Relaxed point defects in Hf2CN (I41/amd)

Each is one defect in a periodic cell, named by the atoms that it adds and removes. Nearby atoms may have rearranged, and its site needn't be the most stable one. Unless it was free, the lattice is the bulk crystal's, which may come from another functional.

Cu in place of one Hf atom (C20CuHf39N20), relaxed in r2SCAN:
80
Lattice="-9.1543 4.5772 0 -4.5772 -9.1543 0 -9.1543 -4.5772 9.2013" pbc="T T T"
Cu -4.519 -7.794 0.714
Hf -9.114 -3.44 1.128
Hf -4.566 -3.432 1.129
Hf -9.162 1.132 1.134
Hf -4.614 1.151 1.141
N -6.991 -8.014 1.171
Hf -6.838 -5.784 1.186
Hf -11.473 -5.667 1.188
C -9.151 -5.721 1.156
C -4.57 -5.699 1.158
N -11.32 -3.439 1.165
N -6.843 -3.441 1.153
Hf -11.458 -1.203 1.184
C -9.151 -1.145 1.151
Hf -6.862 -1.145 1.186
C -4.575 -1.15 1.157
Hf -2.261 -1.086 1.191
N -11.44 1.14 1.156
N -6.885 1.146 1.159
C -9.157 3.405 1.164
Hf -13.732 -5.678 3.407
Hf -9.153 -5.724 3.415
Hf -13.728 -1.197 3.409
C -11.445 -1.155 3.449
Hf -9.156 -1.158 3.419
Hf -4.572 -1.132 3.428
N -13.735 -8.01 3.454
Hf -11.456 -8.003 3.477
N -9.162 -8.006 3.46
Hf -6.826 -8.014 3.464
C -16.014 -5.715 3.453
C -11.449 -5.713 3.454
C -6.856 -5.732 3.451
Hf -11.485 -3.438 3.456
N -9.142 -3.438 3.452
Hf -6.84 -3.442 3.466
N -4.57 -3.441 3.453
C -6.863 -1.146 3.458
Hf -11.44 1.144 3.468
N -13.731 -3.437 3.584
N -13.727 -10.295 5.75
Hf -11.442 -10.3 5.72
Hf -16.014 -5.718 5.725
Hf -11.441 -5.714 5.724
Hf -11.444 -1.152 5.72
Hf -16.019 -1.147 5.722
Hf -18.3 -8.016 5.78
C -16.017 -8.012 5.755
Hf -13.728 -8.005 5.776
C -11.442 -8.008 5.76
Hf -9.154 -8.005 5.78
N -18.305 -5.719 5.756
N -13.731 -5.723 5.77
N -9.153 -5.724 5.751
C -16.022 -3.431 5.767
Hf -13.729 -3.432 5.809
C -11.443 -3.434 5.763
Hf -9.154 -3.436 5.758
C -6.855 -3.435 5.752
N -13.728 -1.145 5.761
C -9.15 -3.437 7.941
Hf -20.598 -8.012 8.047
C -18.302 -8.014 8.045
Hf -16.007 -8.013 8.031
Hf -11.438 -8.007 8.039
Hf -16.034 -3.429 8.039
Hf -18.308 -10.3 8.098
N -16.007 -10.309 8.063
Hf -13.728 -10.311 8.094
N -11.443 -10.307 8.056
C -13.725 -8.016 8.052
Hf -18.302 -5.73 8.083
N -16.018 -5.724 8.057
Hf -13.731 -5.712 8.092
N -11.436 -5.712 8.069
Hf -9.15 -5.694 8.132
C -18.312 -3.422 8.055
C -13.733 -3.432 8.072
Hf -11.43 -3.434 8.061
N -16.027 -1.13 8.067

Cu in place of one C atom (C19CuHf40N20), relaxed in r2SCAN:
80
Lattice="-9.1543 4.5772 0 -4.5772 -9.1543 0 -9.1543 -4.5772 9.2013" pbc="T T T"
N -6.888 -8.029 1.147
Cu -4.576 -5.72 1.15
Hf -13.739 -3.555 1.128
Hf -9.154 -3.434 1.123
Hf -4.57 -3.31 1.13
C -4.582 -1.121 1.148
N -6.866 1.145 1.15
Hf -4.578 1.137 1.123
N -11.419 1.163 1.149
Hf -9.155 1.153 1.121
C -9.15 3.41 1.148
Hf -11.436 -5.722 1.18
C -9.176 -5.724 1.153
Hf -6.987 -5.715 1.171
N -11.424 -3.457 1.151
N -6.885 -3.41 1.153
Hf -11.321 -1.15 1.172
C -9.132 -1.141 1.151
Hf -6.872 -1.144 1.177
Hf -2.288 -1.145 1.178
Hf -13.736 -5.727 3.435
Hf -9.157 -5.719 3.439
Hf -9.154 -1.149 3.444
C -6.859 -1.141 3.45
Hf -4.571 -1.139 3.435
N -13.723 -8.013 3.455
Hf -11.443 -8.01 3.477
N -9.162 -8.007 3.456
Hf -6.857 -8.001 3.467
C -16.021 -5.719 3.457
C -11.445 -5.725 3.458
C -6.882 -5.724 3.464
N -13.73 -3.457 3.478
Hf -11.452 -3.425 3.469
N -9.153 -3.434 3.452
Hf -6.855 -3.442 3.468
N -4.579 -3.407 3.481
C -11.429 -1.143 3.457
Hf -11.45 1.135 3.469
Hf -13.731 -1.142 3.582
Hf -11.431 -10.299 5.722
C -11.441 -8.009 5.749
Hf -16.024 -5.72 5.718
Hf -11.44 -5.722 5.719
Hf -16.037 -1.144 5.727
Hf -11.44 -1.143 5.727
N -9.147 -1.145 5.726
Hf -18.307 -7.993 5.781
C -16.02 -8.005 5.751
Hf -13.73 -7.987 5.777
Hf -9.154 -8.009 5.781
N -18.302 -5.717 5.751
N -13.73 -5.72 5.752
N -9.164 -5.727 5.751
Hf -13.734 -3.453 5.779
Hf -9.155 -3.454 5.774
C -16.022 -3.436 5.754
C -11.444 -3.438 5.751
C -6.866 -3.433 5.751
N -13.738 -1.145 5.774
Hf -13.731 -10.303 7.92
N -16.043 -10.301 8.028
N -11.417 -10.296 8.022
Hf -20.607 -8.003 8.033
Hf -16.012 -8.02 8.033
C -13.732 -7.992 8.036
Hf -11.452 -8.018 8.035
N -16.017 -5.712 8.043
N -11.444 -5.724 8.044
C -9.155 -3.45 8.036
C -18.307 -3.438 8.046
Hf -16.02 -3.432 8.025
C -13.735 -3.431 8.05
Hf -11.435 -3.424 8.03
N -16.025 -1.153 8.047
Hf -18.314 -10.294 8.06
C -18.309 -8.007 8.052
Hf -18.303 -5.725 8.065
Hf -13.728 -5.722 8.065
Hf -9.159 -5.721 8.065

Cu in place of one N atom (C20CuHf40N19), relaxed in r2SCAN:
80
Lattice="-9.1543 4.5772 0 -4.5772 -9.1543 0 -9.1543 -4.5772 9.2013" pbc="T T T"
Hf -13.728 -3.436 1.014
N -6.889 -8.011 1.118
C -9.151 -5.716 1.147
C -4.576 -5.696 1.124
N -11.41 -3.426 1.11
Hf -9.15 -3.439 1.108
N -6.859 -3.42 1.143
Hf -4.568 -3.431 1.108
C -9.147 -1.147 1.144
C -4.579 -1.141 1.15
N -11.441 1.144 1.139
N -6.869 1.134 1.148
Hf -9.159 1.15 1.111
Hf -4.576 1.153 1.119
C -9.15 3.412 1.124
Hf -11.45 -5.714 1.193
Hf -6.853 -5.731 1.193
Hf -11.45 -1.151 1.189
Hf -6.863 -1.14 1.182
Hf -2.276 -1.133 1.19
Hf -13.733 -5.874 3.433
Hf -9.151 -5.721 3.427
N -4.581 -3.398 3.446
Hf -4.573 -1.16 3.427
C -11.423 -1.128 3.448
Hf -9.153 -1.124 3.427
Hf -13.725 -0.986 3.435
N -9.143 1.113 3.446
Hf -11.424 -8.008 3.478
N -9.184 -8.016 3.458
Hf -7.015 -8.005 3.472
C -16.034 -5.734 3.451
C -11.426 -5.739 3.454
C -6.876 -5.702 3.454
Cu -13.727 -3.429 3.452
Hf -11.286 -3.435 3.466
N -9.118 -3.424 3.453
Hf -6.878 -3.431 3.473
C -6.863 -1.143 3.451
Hf -11.44 1.146 3.478
Hf -11.439 -10.298 5.721
Hf -16.01 -5.709 5.714
Hf -11.45 -5.708 5.712
Hf -16.007 -1.152 5.71
Hf -11.446 -1.154 5.71
N -13.719 -10.299 5.756
Hf -18.298 -8.009 5.795
C -16.017 -8.006 5.763
Hf -13.735 -8.009 5.792
C -11.443 -8.013 5.761
Hf -9.151 -8.001 5.793
N -18.316 -5.717 5.758
N -13.725 -5.749 5.79
N -9.151 -5.722 5.759
C -16.039 -3.435 5.781
C -11.42 -3.429 5.772
Hf -9.152 -3.439 5.785
C -6.855 -3.426 5.752
N -13.731 -1.112 5.796
Hf -13.728 -3.428 5.891
N -11.437 -10.296 8.049
Hf -20.587 -8.012 8.023
Hf -16.017 -8.009 8.026
Hf -11.44 -8.007 8.02
Hf -16.028 -3.429 8.032
Hf -11.437 -3.431 8.03
C -9.143 -3.433 8.028
Hf -18.3 -10.288 8.082
N -16.018 -10.291 8.051
Hf -13.727 -10.284 8.074
C -18.299 -8.002 8.052
C -13.727 -8.007 8.05
Hf -18.306 -5.718 8.082
N -16.02 -5.722 8.058
Hf -13.73 -5.731 8.082
N -11.441 -5.725 8.053
Hf -9.154 -5.732 8.073
C -18.314 -3.438 8.053
C -13.735 -3.431 8.077
N -16.016 -1.142 8.051
